Relaxed surfaces of NiPt2Si6 (P-3m1)

Miller indices refer to the conventional cell with roughly a = 4.0 Å, c = 9.8 Å. A slab's termination, or an adsorbate's site, needn't be the most stable one. Unless it was free, the lattice is the bulk crystal's, which may come from another functional.

A (0001) slab (NiPt2Si6), relaxed in RPBE:
9
Lattice="4.0538 0 0 -2.0269 3.5107 0 0 0 22.4838" pbc="T T F"
Si 0 2.34 7.27
Pt 2.027 1.17 8.001
Si 0 0 8.891
Si 2.027 1.17 10.53
Ni 0 0 11.242
Si 0 2.34 11.954
Si 0 0 13.593
Pt 0 2.34 14.482
Si 2.027 1.17 15.214

A (0001) slab with H added as an adsorbate (HNi3Pt6Si18), relaxed in RPBE with the first 18 atoms held:
28
Lattice="0 7.0214 0 -6.0808 3.5107 0 0 0 22.4838" pbc="T T F"
Si -4.054 2.34 6.02
Si 0 2.34 6.02
Si -2.027 5.851 6.02
Pt -2.027 1.17 6.751
Pt -4.054 4.681 6.751
Pt 0 4.681 6.751
Si 0 0 7.641
Si -2.027 3.511 7.641
Si -4.054 7.021 7.641
Si -2.027 1.17 9.28
Si -4.054 4.681 9.28
Si 0 4.681 9.28
Ni 0 0 9.992
Ni -2.027 3.511 9.992
Ni -4.054 7.021 9.992
Si -4.054 2.34 10.704
Si 0 2.34 10.704
Si -2.027 5.851 10.704
Si -6.078 3.512 12.351
Si -2.03 3.513 12.351
Si -4.054 7.018 12.351
Pt -4.054 2.347 13.204
Pt -6.075 5.848 13.204
Pt -2.032 5.848 13.205
Si -2.027 1.17 13.979
Si 0 4.681 13.979
Si -4.054 4.681 14.141
H -4.054 4.681 15.649

A (0001) slab with CO added as an adsorbate (CNi3OPt6Si18), relaxed in RPBE with the first 18 atoms held:
29
Lattice="0 7.0214 0 -6.0808 3.5107 0 0 0 22.4838" pbc="T T F"
Si -4.054 2.34 6.02
Si 0 2.34 6.02
Si -2.027 5.851 6.02
Pt -2.027 1.17 6.751
Pt -4.054 4.681 6.751
Pt 0 4.681 6.751
Si 0 0 7.641
Si -2.027 3.511 7.641
Si -4.054 7.021 7.641
Si -2.027 1.17 9.28
Si -4.054 4.681 9.28
Si 0 4.681 9.28
Ni 0 0 9.992
Ni -2.027 3.511 9.992
Ni -4.054 7.021 9.992
Si -4.054 2.34 10.704
Si 0 2.34 10.704
Si -2.027 5.851 10.704
Si -1.992 3.49 12.341
Si -0.035 7.001 12.342
Si -4.054 7.061 12.342
Pt -4.054 2.363 13.23
Pt -6.061 5.839 13.23
Pt -2.047 5.839 13.23
Si -2.027 1.17 14.01
Si 0 4.681 14.01
Si -4.054 4.681 14.052
C -4.053 4.68 15.915
O -4.052 4.679 17.075

A (0001) slab with CO added as an adsorbate (CNi3OPt6Si18), relaxed in RPBE with the first 18 atoms held:
29
Lattice="0 7.0214 0 -6.0808 3.5107 0 0 0 22.4838" pbc="T T F"
Si -4.054 2.34 6.02
Si 0 2.34 6.02
Si -2.027 5.851 6.02
Pt -2.027 1.17 6.751
Pt -4.054 4.681 6.751
Pt 0 4.681 6.751
Si 0 0 7.641
Si -2.027 3.511 7.641
Si -4.054 7.021 7.641
Si -2.027 1.17 9.28
Si -4.054 4.681 9.28
Si 0 4.681 9.28
Ni 0 0 9.992
Ni -2.027 3.511 9.992
Ni -4.054 7.021 9.992
Si -4.054 2.34 10.704
Si 0 2.34 10.704
Si -2.027 5.851 10.704
Si -6.077 3.514 12.343
Si -2.023 3.514 12.342
Si -4.051 7.024 12.343
Pt -4.05 2.344 13.233
Pt -6.077 5.855 13.236
Pt -2.023 5.855 13.235
Si -2.024 1.174 13.952
Si -4.05 4.683 13.954
Si -6.077 8.195 13.953
C -3.888 4.881 18.328
O -3.671 5.848 18.892
